Relaxed structures from a DFT study of interstitial H in a stack of monoclinic HfO2(010) between TiN(001) electrodes with 3.7 more O per nm²

They can include metastable forms and reference structures, such as a clean host or a free molecule. Learned potentials proposed many of the starting structures, and made any amorphous part.

A periodic cell (HHf56N60O120Ti60), relaxed in r2SCAN:
297
Lattice="10.59 0 0 3.6134 10.0883 0 -0.6001 1.0899 30.2853" pbc="T T T"
N 8.749 0.357 0.041
Ti 4.949 3.27 -0.002
N 4.671 1.214 0.101
N 11.135 2.065 0.094
N 7.015 2.896 0.102
N 2.924 3.763 0.063
N 9.385 4.549 0.122
N 11.791 6.219 0.082
N 7.655 7.094 0.093
N 3.517 7.976 0.069
N 10.009 8.759 0.134
N 5.903 9.667 0.088
N 5.297 5.441 0.169
N 6.718 0.795 2.121
N 2.603 1.646 2.114
N 9.081 2.473 2.117
N 4.966 3.316 2.126
N 11.454 4.155 2.123
N 3.233 5.853 2.13
N 9.706 6.662 2.122
N 5.594 7.543 2.115
N 12.065 8.349 2.112
N 7.961 9.202 2.143
N 3.842 10.052 2.108
Ti 8.772 0.362 2.158
Ti 4.663 1.201 2.182
Ti 11.136 2.065 2.155
Ti 7.02 2.912 2.185
Ti 2.913 3.751 2.17
Ti 9.39 4.565 2.182
N 7.335 4.997 2.157
Ti 5.293 5.434 2.21
Ti 11.77 6.239 2.184
Ti 7.643 7.101 2.191
Ti 3.536 7.962 2.175
Ti 10.008 8.765 2.186
Ti 5.901 9.642 2.172
Ti 9.089 2.465 4.242
Ti 5.597 7.536 4.241
Ti 12.063 8.37 4.239
N 8.771 0.374 4.265
Ti 6.721 0.787 4.282
N 4.66 1.216 4.266
Ti 2.596 1.645 4.259
N 11.136 2.059 4.266
N 7.029 2.891 4.278
Ti 4.964 3.314 4.252
N 2.914 3.744 4.267
Ti 11.455 4.152 4.301
N 9.397 4.569 4.271
Ti 7.341 4.988 4.32
N 5.283 5.423 4.304
Ti 3.227 5.847 4.292
N 11.758 6.262 4.265
Ti 9.699 6.673 4.268
N 7.649 7.099 4.271
N 3.535 7.954 4.266
N 10.017 8.778 4.274
Ti 7.966 9.207 4.294
N 5.903 9.63 4.259
Ti 3.843 10.058 4.294
Ti 4.656 1.232 6.346
Ti 5.282 5.42 6.349
Ti 11.756 6.286 6.346
Ti 5.906 9.616 6.342
Ti 8.773 0.372 6.367
N 6.715 0.787 6.421
N 2.598 1.637 6.412
Ti 0.542 2.064 6.373
N 9.091 2.468 6.424
Ti 7.037 2.872 6.37
N 4.97 3.32 6.413
Ti 2.921 3.753 6.366
N 11.456 4.169 6.426
Ti 9.397 4.549 6.356
N 7.337 4.977 6.441
N 3.225 5.862 6.429
N 9.699 6.672 6.418
Ti 7.639 7.089 6.357
N 5.593 7.524 6.408
Ti 3.529 7.967 6.357
N 12.065 8.369 6.412
Ti 10.027 8.78 6.36
N 7.967 9.208 6.415
N 3.851 10.052 6.417
N 8.774 0.369 8.445
N 4.648 1.22 8.448
N 2.919 3.737 8.4
N 7.637 7.108 8.377
N 3.523 7.986 8.423
N 5.915 9.625 8.447
N 0.566 2.071 8.498
N 7.046 2.846 8.458
N 9.416 4.54 8.486
Ti 7.419 4.845 8.545
N 5.276 5.428 8.547
Ti 3.146 6 8.539
N 11.732 6.309 8.472
N 10.008 8.768 8.477
Ti 8 9.259 8.541
Ti 6.763 0.83 8.561
Ti 2.558 1.588 8.551
Ti 4.842 3.227 8.616
Ti 11.486 4.207 8.564
Ti 9.666 6.649 8.556
Ti 5.726 7.609 8.617
Ti 3.815 9.994 8.56
Ti 9.174 2.465 8.682
Ti 11.979 8.37 8.716
H 5.287 5.413 9.574
O 4.819 3.298 10.436
O 5.79 7.556 10.442
O 1.239 4.255 10.53
O 7.284 4.529 10.489
O 3.231 6.359 10.46
O 9.265 6.651 10.458
O 8.175 9.334 10.516
O 6.996 0.911 10.575
O 2.375 1.505 10.55
O 9.406 2.261 10.592
O 11.735 8.556 10.614
O 3.613 9.856 10.559
Hf 0.758 2.481 11.419
Hf 6.405 2.731 11.425
Hf 9.786 8.365 11.439
Hf 4.2 8.037 11.466
Hf 12.419 10.465 11.639
Hf 7.107 10.478 11.882
Hf 2.546 5.252 11.994
Hf 8.076 5.634 11.964
O 5.065 1.507 12.533
O 10.269 1.435 12.792
O 4.121 6.535 12.798
O 9.547 6.823 12.841
O 5.635 9.162 12.765
O 10.977 9.271 12.937
O 7.666 1.709 13.004
O 1.126 3.925 12.993
O 6.515 4.096 12.969
O 9.083 4.292 13.027
O 2.966 9.045 12.968
O 2.312 1.577 13.144
O 3.746 4.086 13.093
O 8.331 9.159 13.056
O 12.151 6.508 13.185
O 6.846 6.604 13.181
Hf 5.232 5.388 14.006
Hf 10.545 5.443 14.024
Hf 4.404 10.407 14.029
Hf 9.716 10.522 14.019
Hf 7.907 3.226 14.448
Hf 12.321 8.209 14.447
Hf 2.56 3.148 14.507
Hf 7.055 8.188 14.457
O 6.22 2.12 15.149
O 0.918 2.016 15.242
O 5.378 7.113 15.185
O 10.701 7.119 15.237
O 9.334 4.536 15.539
O 3.169 9.553 15.505
O 5.847 9.575 15.513
O 8.497 9.6 15.528
O 11.126 9.614 15.537
O 1.371 4.541 15.563
O 4.036 4.53 15.562
O 6.688 4.561 15.573
O 3.583 2.04 15.858
O 8.837 2.066 15.853
O 2.715 7.101 15.857
O 8.017 7.12 15.867
Hf 10.534 3.136 16.609
Hf 5.254 3.156 16.614
Hf 4.4 8.169 16.597
Hf 9.705 8.208 16.608
Hf 2.644 5.416 17.045
Hf 7.109 10.452 17.035
Hf 12.389 10.467 17.044
Hf 7.946 5.422 17.056
O 5.194 1.437 17.743
O 10.462 1.438 17.76
O 4.342 6.481 17.754
O 9.637 6.493 17.756
O 1.211 4.027 18.086
O 6.509 4.033 18.096
O 3.015 9.067 18.145
O 5.668 9.073 18.061
O 10.965 9.084 18.078
O 3.86 4.02 18.16
O 9.15 4.029 18.163
O 8.314 9.07 18.154
O 2.545 1.437 18.484
O 7.835 1.449 18.494
O 6.994 6.487 18.494
O 12.292 6.483 18.496
Hf 5.286 5.412 19.201
Hf 10.581 5.416 19.196
Hf 4.448 10.453 19.186
Hf 9.744 10.466 19.199
Hf 2.585 3.148 19.627
Hf 7.882 3.16 19.64
Hf 7.043 8.201 19.625
Hf 12.338 8.198 19.63
O 0.881 2.076 20.332
O 6.171 2.088 20.34
O 5.335 7.127 20.33
O 10.627 7.131 20.33
O 1.364 4.529 20.748
O 4.016 4.543 20.671
O 9.315 4.546 20.68
O 3.18 9.584 20.663
O 5.821 9.58 20.729
O 8.469 9.593 20.665
O 11.118 9.587 20.739
O 6.662 4.541 20.762
O 3.522 2.089 21.082
O 8.843 2.088 21.066
O 2.692 7.121 21.07
O 7.987 7.132 21.071
Hf 10.531 3.147 21.783
Hf 5.221 3.162 21.79
Hf 4.383 8.191 21.771
Hf 9.685 8.198 21.781
Hf 2.625 5.406 22.22
Hf 7.93 5.444 22.228
Hf 7.075 10.458 22.212
Hf 12.385 10.477 22.217
O -0.121 1.46 22.972
O 5.134 1.485 22.966
O 4.313 6.493 22.958
O 9.615 6.512 22.968
O 1.204 4.001 23.288
O 3.833 4.014 23.299
O 6.484 4.037 23.309
O 9.161 4.061 23.322
O 2.995 9.078 23.286
O 5.641 9.053 23.252
O 8.292 9.084 23.261
O 10.957 9.073 23.263
O 7.799 1.508 23.585
O 1.63 6.494 23.592
O 6.953 6.5 23.64
O 2.495 1.407 23.676
Hf 9.769 10.467 24.32
Hf 5.277 5.424 24.369
Hf 10.598 5.404 24.381
Hf 4.422 10.389 24.378
Hf 2.613 3.093 24.807
Hf 7.926 3.206 24.799
Hf 7.097 8.225 24.818
Hf 12.373 8.172 24.803
O 5.483 7.01 25.641
O 10.765 7.107 25.638
O 6.403 1.949 25.682
O 8.58 9.528 25.729
O 1.051 1.817 25.824
O 3.997 4.459 25.772
O 3.246 9.324 25.797
O 11.201 9.688 25.835
O 1.353 4.343 25.892
O 9.363 4.57 25.861
O 5.813 9.516 25.855
O 9.036 2.092 26.04
O 2.779 6.796 25.99
O 8.206 7.079 26.028
O 6.691 4.45 26.052
O 3.652 2.022 26.286
Hf 9.778 8.36 26.831
Hf 5.222 3.137 26.943
Hf 4.258 7.984 26.859
Hf 10.502 3.149 27.195
Hf 7.961 1.043 27.411
Hf 2.543 5.25 27.389
Hf 8.129 5.579 27.362
Hf 5.928 10.88 27.4
O 9.901 1.261 28.236
O 11.189 5.057 28.215
O 6.339 2.015 28.275
O 1.723 2.609 28.253
O 8.716 3.76 28.27
O 4.156 4.281 28.313
O 5.032 9.101 28.335
O 11.09 9.352 28.295
O 6.522 6.028 28.373
O 3.076 6.965 28.368
O 9.116 7.237 28.363
O 7.527 10.342 28.376
Ti 10.947 5.267 30.116
Ti 3.157 11.123 30.147
Ti 6.626 6.11 30.183
Ti 7.466 10.279 30.184
Ti 6.142 1.925 30.268
Ti 1.963 2.68 30.26
Ti 8.504 3.634 30.263
Ti 2.692 6.99 30.26
Ti 9.063 7.672 30.265
Ti 5.026 8.71 30.259
Ti 11.414 9.376 30.251

A periodic cell (HHf56N60O120Ti60), relaxed in r2SCAN:
297
Lattice="10.59 0 0 3.6134 10.0883 0 -0.6001 1.0899 30.2853" pbc="T T T"
N 8.748 0.358 0.044
Ti 6.739 0.838 0.004
N 4.664 1.219 0.102
N 11.126 2.068 0.1
N 7.008 2.899 0.108
N 2.924 3.757 0.066
N 9.386 4.545 0.122
N 11.787 6.219 0.081
N 7.648 7.1 0.094
N 3.513 7.979 0.071
N 10.006 8.757 0.138
N 5.904 9.663 0.089
N 5.294 5.431 0.163
N 6.714 0.796 2.131
N 2.597 1.646 2.13
N 9.076 2.471 2.131
N 4.961 3.313 2.137
N 11.451 4.154 2.129
N 3.229 5.853 2.125
N 9.702 6.66 2.121
N 5.59 7.542 2.113
N 12.061 8.351 2.116
N 7.959 9.206 2.15
N 3.839 10.054 2.117
Ti 8.767 0.363 2.162
Ti 4.658 1.2 2.178
Ti 11.128 2.064 2.157
Ti 7.019 2.909 2.188
Ti 2.905 3.747 2.171
Ti 9.392 4.56 2.184
N 7.332 4.996 2.154
Ti 5.29 5.437 2.198
Ti 11.763 6.244 2.185
Ti 7.643 7.102 2.193
Ti 3.529 7.965 2.179
Ti 10.005 8.768 2.192
Ti 5.898 9.642 2.174
Ti 5.589 7.539 4.238
N 8.768 0.374 4.277
Ti 6.714 0.788 4.271
N 4.653 1.215 4.277
Ti 2.591 1.644 4.265
N 11.132 2.059 4.284
Ti 9.082 2.463 4.274
N 7.022 2.891 4.282
Ti 4.961 3.313 4.299
N 2.907 3.744 4.267
Ti 11.451 4.149 4.308
N 9.389 4.57 4.277
Ti 7.33 4.986 4.303
N 5.278 5.425 4.274
Ti 3.227 5.849 4.269
N 11.755 6.26 4.269
Ti 9.696 6.673 4.258
N 7.643 7.101 4.268
N 3.532 7.953 4.268
Ti 12.064 8.371 4.25
N 10.011 8.777 4.283
Ti 7.957 9.212 4.309
N 5.899 9.632 4.275
Ti 3.841 10.059 4.301
Ti 7.636 7.097 6.345
Ti 8.767 0.36 6.39
N 6.708 0.783 6.43
Ti 4.64 1.216 6.381
N 2.591 1.641 6.437
Ti 0.54 2.07 6.414
N 9.084 2.469 6.441
Ti 7.037 2.861 6.379
N 4.962 3.316 6.402
Ti 2.901 3.753 6.365
N 11.446 4.174 6.426
Ti 9.39 4.57 6.365
N 7.33 4.978 6.428
Ti 5.277 5.438 6.352
N 3.22 5.859 6.414
Ti 11.753 6.283 6.352
N 9.694 6.674 6.415
N 5.59 7.529 6.395
Ti 3.536 7.96 6.359
N 12.063 8.365 6.42
Ti 10.014 8.774 6.37
N 7.957 9.204 6.429
Ti 5.903 9.62 6.373
N 3.845 10.053 6.431
N 8.766 0.357 8.437
N 2.919 3.763 8.424
N 5.277 5.43 8.441
N 7.63 7.074 8.38
N 3.541 7.965 8.43
N 4.642 1.231 8.505
N 7.016 2.842 8.502
Ti 4.897 3.289 8.452
Ti 11.496 4.256 8.549
N 9.398 4.561 8.46
N 11.733 6.308 8.451
N 10.003 8.759 8.488
N 5.905 9.635 8.462
Ti 6.746 0.805 8.58
Ti 2.564 1.625 8.585
N 0.55 2.097 8.615
Ti 9.12 2.492 8.599
Ti 7.306 4.924 8.557
Ti 3.261 5.932 8.565
Ti 9.636 6.629 8.568
Ti 5.696 7.495 8.64
Ti 7.966 9.263 8.56
Ti 3.826 9.975 8.568
Ti 11.988 8.333 8.699
O 4.878 3.478 10.51
O 11.756 4.344 10.519
O 7.308 4.558 10.481
O 3.268 6.29 10.458
O 9.274 6.661 10.453
O 5.811 7.537 10.451
O 8.147 9.295 10.522
O 3.612 9.844 10.545
O 6.977 0.781 10.577
O 2.357 1.584 10.633
O 9.199 2.271 10.597
H 5.005 4.439 10.557
O 11.774 8.508 10.611
Hf 0.602 2.529 11.213
Hf 6.614 2.68 11.379
Hf 9.803 8.389 11.411
Hf 4.233 8.026 11.483
Hf 12.446 10.394 11.63
Hf 7.127 10.511 11.884
Hf 2.533 5.221 12.001
Hf 8.098 5.655 11.966
O 5.168 1.504 12.411
O 10.396 1.414 12.689
O 5.632 9.139 12.738
O 4.133 6.517 12.793
O 9.577 6.827 12.826
O 6.544 4.076 12.931
O 10.993 9.269 12.928
O 7.73 1.709 12.981
O 1.153 3.86 12.955
O 9.106 4.288 13.008
O 2.972 9.039 12.964
O 3.761 4.075 13.097
O 8.344 9.175 13.056
O 12.172 6.488 13.196
O 6.863 6.599 13.19
O 2.555 1.42 13.391
Hf 5.249 5.371 13.998
Hf 10.568 5.428 14.015
Hf 4.447 10.42 14.026
Hf 9.718 10.528 13.994
Hf 7.913 3.241 14.443
Hf 12.329 8.207 14.448
Hf 2.581 3.132 14.507
Hf 7.056 8.2 14.451
O 6.195 2.139 15.101
O 0.888 2.036 15.211
O 5.378 7.11 15.17
O 10.702 7.119 15.223
O 9.333 4.541 15.525
O 3.181 9.557 15.494
O 5.849 9.56 15.536
O 8.502 9.618 15.52
O 11.129 9.621 15.523
O 1.369 4.547 15.556
O 4.049 4.534 15.56
O 6.698 4.566 15.563
O 3.554 2.081 15.948
O 8.819 2.075 15.856
O 2.716 7.106 15.863
O 8.017 7.134 15.866
Hf 10.537 3.144 16.603
Hf 5.26 3.154 16.619
Hf 4.41 8.169 16.592
Hf 9.71 8.215 16.595
Hf 2.653 5.412 17.038
Hf 7.118 10.45 17.042
Hf 12.4 10.468 17.035
Hf 7.952 5.432 17.052
O 5.227 1.427 17.73
O 10.483 1.436 17.741
O 4.354 6.479 17.748
O 9.649 6.494 17.743
O 1.22 4.024 18.08
O 6.519 4.037 18.092
O 3.024 9.068 18.142
O 5.675 9.07 18.07
O 10.977 9.084 18.067
O 3.872 4.023 18.166
O 9.157 4.034 18.156
O 8.327 9.067 18.155
O 2.567 1.424 18.512
O 7.859 1.444 18.501
O 7.004 6.488 18.496
O 12.304 6.479 18.495
Hf 5.293 5.414 19.2
Hf 10.589 5.418 19.19
Hf 4.454 10.454 19.184
Hf 9.759 10.462 19.199
Hf 2.592 3.149 19.627
Hf 7.889 3.162 19.637
Hf 7.048 8.206 19.625
Hf 12.347 8.197 19.624
O 0.878 2.082 20.325
O 6.173 2.091 20.332
O 5.34 7.129 20.33
O 10.63 7.134 20.321
O 1.369 4.532 20.747
O 4.022 4.546 20.674
O 9.32 4.548 20.675
O 3.185 9.586 20.661
O 5.825 9.581 20.734
O 8.475 9.596 20.665
O 11.126 9.585 20.737
O 6.668 4.541 20.761
O 3.523 2.095 21.092
O 8.843 2.093 21.071
O 2.695 7.123 21.07
O 7.991 7.134 21.073
Hf 10.535 3.149 21.78
Hf 5.227 3.163 21.789
Hf 4.388 8.193 21.77
Hf 9.69 8.197 21.778
Hf 2.63 5.407 22.218
Hf 7.934 5.445 22.227
Hf 7.08 10.46 22.212
Hf 12.391 10.479 22.216
O -0.114 1.461 22.969
O 5.142 1.484 22.965
O 4.318 6.494 22.958
O 9.621 6.512 22.965
O 1.208 4.001 23.288
O 3.838 4.015 23.3
O 6.488 4.037 23.309
O 9.165 4.062 23.321
O 2.999 9.079 23.286
O 5.645 9.053 23.255
O 8.297 9.084 23.261
O 10.962 9.073 23.262
O 7.806 1.507 23.588
O 1.634 6.494 23.593
O 6.957 6.5 23.641
O 2.502 1.406 23.681
Hf 9.773 10.465 24.319
Hf 5.28 5.424 24.369
Hf 10.601 5.405 24.38
Hf 4.426 10.389 24.378
Hf 2.616 3.096 24.806
Hf 7.93 3.207 24.797
Hf 7.098 8.227 24.818
Hf 12.375 8.173 24.801
O 5.484 7.01 25.641
O 10.766 7.108 25.638
O 6.407 1.948 25.684
O 8.582 9.529 25.729
O 1.052 1.818 25.825
O 3.999 4.46 25.774
O 3.247 9.325 25.796
O 11.202 9.687 25.837
O 1.354 4.345 25.892
O 9.365 4.571 25.861
O 5.813 9.517 25.857
O 9.037 2.093 26.041
O 2.78 6.797 25.989
O 8.207 7.081 26.029
O 6.694 4.45 26.052
O 3.654 2.024 26.288
Hf 9.777 8.359 26.83
Hf 5.227 3.134 26.943
Hf 4.259 7.986 26.859
Hf 10.504 3.147 27.196
Hf 7.956 1.048 27.41
Hf 2.542 5.254 27.386
Hf 8.127 5.58 27.361
Hf 5.927 10.886 27.4
O 9.896 1.262 28.24
O 11.189 5.059 28.217
O 6.338 2.018 28.279
O 1.716 2.608 28.256
O 8.714 3.759 28.271
O 4.156 4.284 28.311
O 5.029 9.104 28.334
O 11.088 9.355 28.298
O 6.524 6.027 28.375
O 3.071 6.968 28.369
O 9.114 7.24 28.366
O 7.528 10.344 28.376
Ti 10.94 5.267 30.115
Ti 6.624 6.105 30.189
Ti 11.409 9.375 30.244
Ti 7.464 10.275 30.18
Ti 3.147 11.123 30.151
Ti 1.964 2.68 30.279
Ti 8.508 3.634 30.257
Ti 4.344 4.36 30.265
Ti 2.687 6.989 30.266
Ti 9.066 7.674 30.266
Ti 5.026 8.719 30.256

A periodic cell (HHf56N60O120Ti60), relaxed in r2SCAN:
297
Lattice="10.59 0 0 3.6134 10.0883 0 -0.6001 1.0899 30.2853" pbc="T T T"
N 8.743 0.361 0.04
N 4.663 1.22 0.1
N 11.128 2.071 0.096
N 7.01 2.901 0.102
N 2.92 3.766 0.06
N 9.379 4.554 0.12
N 11.784 6.225 0.082
N 7.648 7.101 0.1
N 3.511 7.981 0.07
N 10.004 8.763 0.138
N 5.9 9.671 0.088
N 5.292 5.448 0.161
N 6.711 0.8 2.123
N 2.596 1.651 2.112
N 9.074 2.478 2.117
N 4.96 3.323 2.119
N 11.447 4.161 2.119
N 3.227 5.859 2.123
N 9.7 6.668 2.129
N 5.588 7.549 2.115
N 12.058 8.356 2.115
N 7.957 9.208 2.148
N 3.836 10.058 2.107
Ti 8.763 0.369 2.157
Ti 4.658 1.201 2.181
Ti 11.129 2.068 2.154
Ti 7.015 2.918 2.184
Ti 2.904 3.757 2.168
Ti 9.386 4.57 2.182
N 7.33 5.004 2.155
Ti 5.29 5.444 2.196
Ti 11.757 6.249 2.184
Ti 7.642 7.109 2.205
Ti 3.529 7.97 2.179
Ti 10.002 8.77 2.189
Ti 5.896 9.646 2.171
Ti 9.079 2.472 4.247
Ti 4.96 3.324 4.244
Ti 5.585 7.54 4.244
Ti 12.056 8.377 4.249
N 8.764 0.381 4.268
Ti 6.714 0.794 4.28
N 4.652 1.226 4.266
Ti 2.591 1.654 4.258
N 11.129 2.066 4.263
N 7.021 2.898 4.274
N 2.907 3.751 4.258
Ti 11.448 4.158 4.291
N 9.389 4.575 4.275
Ti 7.329 4.993 4.316
N 5.275 5.43 4.276
Ti 3.223 5.855 4.281
N 11.755 6.265 4.267
Ti 9.697 6.679 4.271
N 7.642 7.106 4.294
N 3.527 7.96 4.263
N 10.009 8.784 4.283
Ti 7.96 9.214 4.301
N 5.895 9.638 4.26
Ti 3.834 10.065 4.285
Ti 4.645 1.246 6.344
Ti 2.91 3.753 6.341
Ti 11.752 6.277 6.345
Ti 7.627 7.099 6.339
Ti 3.523 7.974 6.342
Ti 8.768 0.384 6.372
N 6.71 0.795 6.422
N 2.592 1.651 6.411
Ti 0.537 2.078 6.369
N 9.079 2.474 6.428
Ti 7.024 2.886 6.36
N 4.96 3.326 6.395
N 11.449 4.175 6.421
Ti 9.391 4.555 6.367
N 7.33 4.988 6.438
Ti 5.275 5.422 6.362
N 3.216 5.865 6.418
N 9.691 6.673 6.437
N 5.585 7.535 6.404
N 12.06 8.374 6.422
Ti 10.015 8.782 6.387
N 7.956 9.218 6.426
Ti 5.898 9.639 6.351
N 3.84 10.06 6.416
N 8.767 0.377 8.443
N 4.639 1.234 8.445
N 2.91 3.768 8.404
N 5.262 5.422 8.44
N 7.61 7.093 8.437
N 3.535 7.984 8.421
N 5.898 9.653 8.431
Ti 2.558 1.622 8.55
N 0.561 2.081 8.499
N 7.019 2.859 8.466
N 9.411 4.542 8.475
N 11.725 6.3 8.467
Ti 9.743 6.584 8.534
N 10.001 8.775 8.475
Ti 7.971 9.355 8.524
Ti 6.763 0.844 8.562
Ti 4.848 3.336 8.64
Ti 11.5 4.215 8.576
Ti 7.288 4.83 8.559
Ti 3.229 5.917 8.553
Ti 5.552 7.559 8.585
Ti 3.821 10.011 8.568
Ti 9.168 2.483 8.672
Ti 11.995 8.374 8.695
H 7.672 7.165 9.457
O 9.22 6.657 10.439
O 5.789 7.606 10.404
O 4.798 3.271 10.452
O 1.234 4.257 10.531
O 7.296 4.523 10.498
O 3.202 6.376 10.458
O 8.159 9.317 10.503
O 6.99 0.912 10.575
O 2.375 1.514 10.554
O 9.402 2.262 10.591
O 11.735 8.561 10.607
O 3.614 9.861 10.554
Hf 0.751 2.478 11.416
Hf 6.398 2.729 11.425
Hf 9.793 8.362 11.426
Hf 4.202 8.029 11.457
Hf 12.418 10.462 11.632
Hf 7.107 10.472 11.88
Hf 2.569 5.241 11.992
Hf 8.095 5.601 11.985
O 5.068 1.495 12.538
O 10.275 1.426 12.79
O 4.152 6.518 12.778
O 9.587 6.795 12.812
O 5.645 9.153 12.768
O 10.983 9.26 12.932
O 7.668 1.7 13.004
O 1.146 3.915 12.99
O 6.536 4.091 12.972
O 9.109 4.264 13.039
O 2.975 9.034 12.963
O 8.344 9.142 13.045
O 3.766 4.075 13.099
O 2.325 1.563 13.153
O 12.184 6.491 13.199
O 6.871 6.595 13.186
Hf 5.246 5.38 14.008
Hf 10.568 5.429 14.028
Hf 4.411 10.401 14.028
Hf 9.723 10.512 14.016
Hf 12.33 8.204 14.444
Hf 2.572 3.139 14.507
Hf 7.917 3.211 14.453
Hf 7.061 8.187 14.455
O 6.227 2.11 15.15
O 0.924 2.011 15.241
O 5.382 7.109 15.178
O 10.704 7.114 15.228
O 9.345 4.53 15.543
O 3.175 9.547 15.503
O 5.852 9.57 15.517
O 8.501 9.594 15.522
O 11.132 9.607 15.537
O 1.383 4.534 15.563
O 4.048 4.525 15.565
O 6.699 4.552 15.574
O 3.59 2.036 15.863
O 8.845 2.057 15.857
O 2.72 7.097 15.861
O 8.021 7.116 15.867
Hf 5.263 3.149 16.616
Hf 10.543 3.129 16.611
Hf 4.407 8.164 16.597
Hf 9.711 8.202 16.605
Hf 2.654 5.411 17.046
Hf 7.115 10.446 17.037
Hf 12.395 10.459 17.046
Hf 7.955 5.417 17.055
O 5.201 1.43 17.743
O 10.47 1.431 17.761
O 4.353 6.476 17.752
O 9.647 6.487 17.753
O 1.219 4.022 18.086
O 6.517 4.028 18.096
O 3.022 9.06 18.145
O 5.674 9.068 18.063
O 10.971 9.078 18.078
O 3.868 4.015 18.162
O 9.158 4.024 18.165
O 8.321 9.064 18.152
O 2.552 1.432 18.486
O 7.843 1.443 18.495
O 7.003 6.481 18.496
O 12.301 6.476 18.498
Hf 5.294 5.407 19.201
Hf 10.588 5.411 19.197
Hf 4.454 10.448 19.187
Hf 9.751 10.46 19.2
Hf 2.591 3.144 19.627
Hf 7.888 3.156 19.641
Hf 7.049 8.197 19.625
Hf 12.344 8.193 19.631
O 0.886 2.072 20.333
O 6.176 2.084 20.34
O 5.34 7.123 20.33
O 10.632 7.127 20.329
O 1.37 4.525 20.748
O 4.021 4.54 20.672
O 9.32 4.543 20.681
O 3.185 9.58 20.663
O 5.826 9.576 20.73
O 8.474 9.589 20.664
O 11.124 9.582 20.74
O 6.667 4.536 20.762
O 3.528 2.085 21.083
O 8.848 2.084 21.067
O 2.697 7.117 21.071
O 7.992 7.128 21.072
Hf 10.536 3.143 21.783
Hf 5.226 3.159 21.79
Hf 4.388 8.188 21.771
Hf 9.69 8.194 21.781
Hf 2.629 5.403 22.221
Hf 7.934 5.441 22.229
Hf 7.079 10.455 22.212
Hf 12.389 10.474 22.218
O -0.117 1.457 22.973
O 5.138 1.482 22.967
O 4.317 6.49 22.958
O 9.619 6.509 22.969
O 1.207 3.998 23.289
O 3.837 4.01 23.298
O 6.487 4.035 23.309
O 9.165 4.058 23.323
O 2.999 9.075 23.287
O 5.645 9.051 23.253
O 8.297 9.081 23.261
O 10.961 9.07 23.264
O 7.803 1.506 23.586
O 1.633 6.491 23.593
O 6.956 6.498 23.64
O 2.499 1.404 23.677
Hf 9.773 10.465 24.321
Hf 5.28 5.421 24.37
Hf 10.6 5.402 24.382
Hf 4.426 10.386 24.379
Hf 2.615 3.092 24.808
Hf 7.928 3.205 24.799
Hf 7.1 8.223 24.818
Hf 12.376 8.17 24.803
O 5.485 7.008 25.64
O 10.768 7.106 25.64
O 6.405 1.948 25.683
O 8.583 9.527 25.73
O 1.051 1.815 25.824
O 3.997 4.458 25.77
O 3.249 9.322 25.797
O 11.204 9.687 25.837
O 1.353 4.342 25.892
O 9.363 4.569 25.862
O 5.816 9.514 25.857
O 9.037 2.091 26.041
O 2.782 6.793 25.989
O 8.21 7.078 26.027
O 6.692 4.45 26.052
O 3.652 2.021 26.288
Hf 9.78 8.36 26.831
Hf 5.222 3.137 26.943
Hf 4.26 7.981 26.86
Hf 10.5 3.149 27.195
Hf 7.958 1.047 27.413
Hf 2.54 5.25 27.39
Hf 8.128 5.582 27.363
Hf 5.926 10.881 27.4
O 9.898 1.265 28.238
O 11.183 5.06 28.214
O 6.335 2.017 28.276
O 1.721 2.613 28.253
O 8.711 3.76 28.27
O 4.155 4.285 28.31
O 5.027 9.102 28.336
O 11.086 9.356 28.297
O 6.52 6.034 28.371
O 3.066 6.969 28.367
O 9.111 7.244 28.366
O 7.524 10.342 28.378
Ti 10.941 5.27 30.116
Ti 6.623 6.116 30.182
Ti 11.406 9.382 30.249
Ti 7.46 10.283 30.185
Ti 3.151 11.128 30.152
Ti 6.137 1.929 30.273
Ti 1.961 2.684 30.256
Ti 8.497 3.64 30.258
Ti 4.343 4.366 30.281
Ti 2.682 7 30.258
Ti 9.06 7.676 30.267
Ti 5.024 8.712 30.256
